Relaxed surfaces of ReGaSi (P4/nmm)

Miller indices refer to the conventional cell with roughly a = 3.2 Å, c = 8.0 Å. A slab's termination, or an adsorbate's site, needn't be the most stable one. Unless it was free, the lattice is the bulk crystal's, which may come from another functional.

A (001) slab (4 Ga, 4 Re and 4 Si atoms), relaxed in r2SCAN:
12
Lattice="3.1891 0 0 0 3.1891 0 0 0 29.1943" pbc="T T F"
Ga 2.392 2.392 7.263
Re 0.797 0.797 8.774
Si 2.392 2.392 9.912
Si 0.797 0.797 11.259
Re 2.392 2.392 12.426
Ga 0.797 0.797 13.906
Ga 2.392 2.392 15.288
Re 0.797 0.797 16.769
Si 2.392 2.392 17.935
Si 0.797 0.797 19.282
Re 2.392 2.392 20.421
Ga 0.797 0.797 21.931

A (110) slab (10 Ga, 10 Re and 10 Si atoms), relaxed in r2SCAN:
30
Lattice="4.5101 0 0 0 8.0254 0 0 0 23.5401" pbc="T T F"
Ga 2.255 3.327 7.097
Ga 0 4.699 7.097
Si 2.255 0.686 7.312
Si 0 7.34 7.312
Re 0 1.832 7.371
Re 2.255 6.193 7.371
Si 0 0.68 9.529
Re 2.255 1.852 9.549
Ga 0 3.34 9.472
Ga 2.255 4.685 9.472
Re 0 6.174 9.549
Si 2.255 7.345 9.529
Si 2.255 0.675 11.77
Re 0 1.861 11.77
Ga 2.255 3.353 11.77
Ga 0 4.673 11.77
Re 2.255 6.164 11.77
Si 0 7.35 11.77
Si 0 0.68 14.011
Re 2.255 1.852 13.992
Re 0 6.174 13.992
Si 2.255 7.345 14.011
Ga 0 3.34 14.068
Ga 2.255 4.685 14.068
Si 2.255 0.686 16.229
Re 0 1.832 16.169
Re 2.255 6.193 16.169
Si 0 7.34 16.229
Ga 2.255 3.327 16.443
Ga 0 4.699 16.443

A (103) slab (10 Ga, 10 Re and 10 Si atoms), relaxed in r2SCAN:
30
Lattice="3.1891 0 0 0 12.4876 0 0 0 24.7881" pbc="T T F"
Ga 0.797 0.015 7.381
Si 0.797 3.964 7.449
Re 2.392 2.084 7.563
Ga 2.392 7.722 8.932
Ga 0.797 9.982 9.209
Re 0.797 5.644 9.267
Si 0.797 1.684 9.434
Si 2.392 3.761 9.398
Re 2.392 12.223 9.534
Ga 0.797 7.609 11.224
Re 0.797 3.278 11.337
Ga 2.392 5.488 11.373
Re 2.392 9.777 11.425
Si 0.797 11.729 11.378
Si 2.392 1.323 11.471
Si 0.797 9.264 13.317
Re 0.797 0.809 13.363
Ga 0.797 5.099 13.415
Si 2.392 11.346 13.41
Re 2.392 7.309 13.451
Ga 2.392 2.977 13.564
Re 0.797 10.851 15.254
Si 0.797 6.826 15.39
Si 2.392 8.903 15.354
Re 2.392 4.943 15.522
Ga 2.392 0.604 15.58
Ga 0.797 2.864 15.856
Re 0.797 8.502 17.225
Si 2.392 6.622 17.339
Ga 2.392 10.572 17.407
